Relaxed surfaces of Sr2ZnO2Cu2Te2 (I4/mmm)

Miller indices refer to the conventional cell with roughly a = 4.1 Å, c = 19.8 Å. A slab's termination, or an adsorbate's site, needn't be the most stable one. Unless it was free, the lattice is the bulk crystal's, which may come from another functional.

A (105) slab (16 Cu, 16 O, 16 Sr, 16 Te and 8 Zn atoms), relaxed in r2SCAN with the first 30 atoms held:
72
Lattice="8.3026 0 0 -2.0757 14.3057 0 0 0 26.8287" pbc="T T F"
Te 0 2.268 11.519
Te 4.151 2.268 11.519
Sr 0 13.902 11.718
Sr 4.151 13.902 11.718
O 0 11.294 11.986
Zn 2.076 11.294 11.986
O 4.151 11.294 11.986
Zn 6.227 11.294 11.986
Sr 0 8.687 12.253
Sr 4.151 8.687 12.253
Te 2.076 6.015 12.453
Te 6.227 6.015 12.453
Cu 2.076 3.388 12.7
Cu 6.227 3.388 12.7
O 2.076 9.788 13.414
O 6.227 9.788 13.414
Cu 0 1.883 14.129
Cu 4.151 1.883 14.129
Te 2.076 13.562 14.376
Te 6.227 13.562 14.376
Sr 0 10.89 14.576
Sr 4.151 10.89 14.576
O 0 8.282 14.843
Zn 2.076 8.282 14.843
O 4.151 8.282 14.843
Zn 6.227 8.282 14.843
Sr 0 5.675 15.11
Sr 4.151 5.675 15.11
Te 2.076 3.003 15.31
Te 6.227 3.003 15.31
O 0.014 1.481 8.076
Te 4.159 5.111 8.345
Te -0.004 5.259 8.374
Sr 1.928 2.508 8.829
Sr 6.38 2.464 8.812
Cu -0.012 7.657 9.117
Zn -2.019 14.299 9.125
Cu 4.165 7.513 9.162
O 0.22 14.277 9.212
O 3.904 14.283 9.204
Te 2.107 9.035 9.403
Te 6.199 9.072 9.431
Zn 2.064 14.242 9.361
Sr 0.027 11.632 9.468
Sr 4.128 11.677 9.453
Cu 2.067 6.126 9.73
Cu 6.24 6.109 9.754
O 6.232 12.806 10.33
O 2.069 12.625 10.571
Cu 0.001 5.005 10.999
Cu 4.15 5.19 10.959
Cu 2.074 0.266 15.83
Cu 6.229 0.081 15.87
O 6.233 6.951 16.257
O 2.071 6.77 16.498
Cu 2.063 13.467 17.075
Cu 6.235 13.451 17.099
Sr -0.027 7.944 17.361
Sr 4.174 7.899 17.376
Te 2.103 10.504 17.397
Te 6.196 10.542 17.426
Zn 6.238 5.335 17.467
O -0.22 5.299 17.617
O 4.399 5.293 17.625
Zn 2.019 5.278 17.703
Cu 0.012 11.919 17.712
Cu 4.137 12.063 17.667
Sr 0.148 2.763 18
Sr 3.998 2.807 18.017
Te 2.08 0.012 18.454
Te 6.219 0.16 18.484
O 2.062 3.79 18.753

A (105) slab (8 Cu, 8 O, 8 Sr, 8 Te and 4 Zn atoms), relaxed in r2SCAN with the first 15 atoms held:
36
Lattice="4.1513 0 0 -2.0757 14.3057 0 0 0 26.1144" pbc="T T F"
Cu 0 4.894 11.271
Te 0 2.268 11.519
Sr 0 13.902 11.718
O 0 11.294 11.986
Zn 2.076 11.294 11.986
Sr 0 8.687 12.253
Te 2.076 6.015 12.453
Cu 2.076 3.388 12.7
O 2.076 9.788 13.414
Cu 0 1.883 14.129
Te 2.076 13.562 14.376
Sr 0 10.89 14.576
O 0 8.282 14.843
Zn 2.076 8.282 14.843
Sr 0 5.675 15.11
O 0 1.245 7.812
Sr 2.076 2.114 8.273
Te 0 5.16 8.595
Cu 0 7.609 9.096
Zn 2.076 14.23 9.127
Te 2.076 9.028 9.415
O 0 14.092 9.356
Sr 0 11.698 9.465
Cu 2.076 6.196 9.755
O 2.076 12.674 10.555
Te 2.076 2.963 15.342
Cu 0 14.188 15.9
O 2.076 6.867 16.372
Cu 2.076 13.388 17.129
Sr 0 7.915 17.365
Zn 2.076 5.229 17.526
Te 2.076 10.527 17.471
O 0 5.139 17.66
Cu 0 12.001 17.692
Sr 0 2.648 17.803
Te 2.076 0.102 18.536

A (103) slab (6 Cu, 6 O, 6 Sr, 6 Te and 3 Zn atoms), relaxed in r2SCAN with the first 9 atoms held:
27
Lattice="4.1513 0 0 -2.0757 11.6499 0 0 0 25.0485" pbc="T T F"
Sr 0 2.531 11.23
Cu 2.076 10.263 11.209
O 2.076 3.884 12.086
Te 2.076 7.778 12.093
Te 0 11.639 12.079
Sr 0 5.237 12.941
Cu 0 9.154 12.963
O 0 2.774 13.84
Zn 2.076 2.774 13.84
Sr 0 4.685 7.997
Cu 0 0.736 8.446
Te 2.076 2.184 8.369
Te 2.076 9.893 8.439
O 2.076 5.991 8.622
Sr 0 7.538 9.527
Cu 0 11.136 9.491
O 0 5.001 10.392
Zn 2.076 5.008 10.38
Sr 0 0.203 14.639
Cu 2.076 8.197 14.716
O 2.076 1.663 15.516
Te 0 9.433 15.74
Te 2.076 5.492 15.799
Cu 0 6.917 15.798
Sr 0 2.915 16.347
Zn 2.076 0.349 17.025
O 0 0.62 17.139

A (114) slab (20 Cu, 20 O, 20 Sr, 20 Te and 10 Zn atoms), relaxed in r2SCAN with the first 28 atoms held:
90
Lattice="11.7417 0 0 2.9354 11.4635 0 0 0 28.0062" pbc="T T F"
Te 2.935 1.327 11.909
Te 8.806 1.327 11.909
Sr 5.871 7.082 11.923
Sr 11.742 7.082 11.923
Zn 2.935 8.457 12.742
Zn 8.806 8.457 12.742
Te 5.871 4.123 13.576
Te 11.742 4.123 13.576
Sr 5.871 9.832 13.562
Sr 11.742 9.832 13.562
Cu 1.468 1.973 14.003
Cu 4.403 1.973 14.003
Cu 7.339 1.973 14.003
Cu 10.274 1.973 14.003
O 4.403 7.705 14.003
O 7.339 7.705 14.003
O 10.274 7.705 14.003
O 13.209 7.705 14.003
Sr 2.935 5.579 14.444
Sr 8.806 5.579 14.444
Te 2.935 11.287 14.43
Te 8.806 11.287 14.43
Zn 5.871 6.954 15.264
Zn 11.742 6.954 15.264
Te 2.935 2.62 16.098
Te 8.806 2.62 16.098
Sr 2.935 8.328 16.084
Sr 8.806 8.328 16.084
Te 11.777 7.242 8.264
Zn 11.754 0.339 8.365
Te 5.84 7.284 8.355
Sr 3.17 0.938 8.606
Sr 8.585 0.957 8.599
Te 11.749 2.914 8.839
Te 5.864 2.915 8.999
O 13.254 10.822 9.041
O 4.368 10.808 9.061
O 7.325 10.637 9.246
O 10.311 10.643 9.238
Cu 4.655 5.214 9.333
Cu 7.049 5.222 9.341
Cu 10.547 5.275 9.304
Cu 12.979 5.25 9.29
Sr 8.821 8.688 9.303
Sr 2.928 8.629 9.358
Zn 5.896 9.679 10.133
Zn 11.725 9.74 10.178
Te 2.917 5.489 11.093
Te 8.825 5.483 11.063
Sr 8.806 11.293 11.051
Sr 2.942 11.296 11.228
Cu 1.27 3.339 11.283
Cu 10.462 3.349 11.277
Cu 4.59 3.361 11.325
Cu 7.16 3.369 11.319
O 4.374 9.181 11.475
O 13.218 9.194 11.45
O 7.325 9.105 11.58
O 10.279 9.114 11.566
O 10.268 6.296 16.441
O 13.223 6.305 16.426
O 4.432 6.229 16.531
O 7.33 6.216 16.556
Cu 1.281 0.586 16.681
Cu 4.601 0.608 16.724
Cu 7.151 0.597 16.729
Cu 10.452 0.578 16.687
Sr 5.864 4.114 16.778
Te 5.889 9.921 16.913
Te 11.723 9.927 16.943
Sr 11.742 4.118 16.955
Zn 8.823 5.671 17.829
Zn 2.911 5.731 17.873
Sr 5.878 6.782 18.649
Sr 11.727 6.722 18.703
Cu 10.001 10.136 18.702
Cu 4.151 10.196 18.674
Cu 7.568 10.16 18.716
Cu 13.499 10.188 18.665
O 1.482 4.773 18.76
O 10.237 4.768 18.768
O 4.438 4.602 18.945
Te 11.749 1.032 19.008
O 7.294 4.588 18.965
Te 5.863 1.033 19.167
Sr 2.701 3.008 19.4
Sr 9.028 2.99 19.407
Zn 5.858 3.608 19.641
Te 2.966 8.126 19.651
Te 8.771 8.169 19.742

A (116) slab (10 Cu, 10 O, 10 Sr, 10 Te and 5 Zn atoms), relaxed in r2SCAN:
45
Lattice="5.8708 0 0 0 13.2097 0 0 0 26.3935" pbc="T T F"
Sr 0.24 8.578 7.833
O 0.997 6.484 8.012
Te 3.085 9.942 8.337
Te 2.941 1.147 8.643
Zn 0.081 5.252 9.003
Cu 1.79 12.099 9.219
Cu 4.171 12.174 9.197
Sr 2.842 6.256 9.684
O 4.522 4.445 9.9
Sr 0.018 2.184 9.977
O 1.476 4.342 10.137
Cu 1.692 9.96 10.747
Zn 2.944 3.199 10.796
Cu 4.199 10.032 10.81
Te 5.839 7.936 10.954
Te 0.025 12.106 10.977
O 1.413 2.372 12.114
O 4.363 2.442 12.08
Sr 5.867 4.616 12.118
Sr 2.898 0.265 12.178
Te 2.919 10.183 13.118
Zn 5.845 1.468 13.197
Cu 1.33 8.073 13.197
Cu 4.517 8.073 13.197
Te 2.919 5.963 13.276
Sr 2.898 2.671 14.215
O 4.363 0.495 14.313
O 1.413 0.565 14.28
Sr 5.867 11.53 14.276
Te 0.025 4.041 15.417
Te 5.839 8.21 15.44
Cu 4.199 6.114 15.583
Cu 1.692 6.186 15.647
Zn 2.944 12.947 15.597
O 1.476 11.804 16.256
Sr 0.018 0.752 16.417
O 4.522 11.701 16.494
Sr 2.842 9.89 16.71
Cu 1.79 4.047 17.175
Cu 4.171 3.972 17.197
Zn 0.081 10.894 17.39
Te 2.941 1.789 17.751
Te 3.085 6.204 18.056
O 0.997 9.662 18.381
Sr 0.24 7.568 18.56
